Relaxed point defects in Li15Au (P-6m2)

Each is one defect in a periodic cell, named by the atoms that it adds and removes. Nearby atoms may have rearranged, and its site needn't be the most stable one. Unless it was free, the lattice is the bulk crystal's, which may come from another functional.

One Li vacancy (Au3Li44), relaxed in r2SCAN:
47
Lattice="0 0 -9.7539 0 -10.4049 0 -9.0109 -5.2024 0" pbc="T T T"
Li -2.897 -10.315 -9.722
Li -3.151 -5.225 -9.714
Li -4.617 -12.874 -9.007
Li -6.244 -5.002 -9.029
Li -8.146 -12.655 -8.085
Li -1.128 -9.788 -7.485
Li -7.167 -9.699 -7.472
Li -2.488 -7.142 -7.352
Li -8.59 -6.976 -7.364
Li -1.143 -4.716 -7.415
Li -4.34 -9.789 -7.331
Li -5.642 -7.161 -7.229
Li -2.386 -1.875 -7.086
Li -3.956 -4.62 -6.92
Li -5.594 -12.266 -6.295
Li -7.425 -4.525 -6.214
Li -8.338 -11.281 -5.381
Li -1.121 -8.336 -5.151
Au -5.976 -9.721 -5.122
Li -0.352 -3.494 -5.098
Au -0.676 -0.715 -5.127
Li -4.038 -7.749 -5.019
Au -2.11 -5.679 -4.962
Li -3.311 -10.56 -4.883
Li -7.059 -7.256 -4.753
Li -2.954 -2.978 -4.62
Li -4.861 -5.046 -4.425
Li -6.013 -12.011 -3.556
Li -7.892 -14.819 -3.475
Li -7.608 -9.55 -2.858
Li -0.358 -6.768 -2.922
Li -1.717 -9.576 -2.686
Li -4.813 -9.267 -2.688
Li -0.365 -1.76 -2.708
Li -3.172 -6.748 -2.613
Li -1.785 -4.354 -2.554
Li -3.413 -11.995 -2.098
Li -6.229 -6.509 -2.06
Li -4.853 -3.978 -1.838
Li -7.384 -13.125 -1.096
Li -5.972 -10.65 -0.351
Li -8.862 -5.207 -0.355
Li -1.457 -7.791 -0.29
Li -0.02 -5.292 -0.295
Li -7.559 -8.004 -0.118
Li -4.512 -7.84 -0.017
Li -1.554 -2.652 -0.004
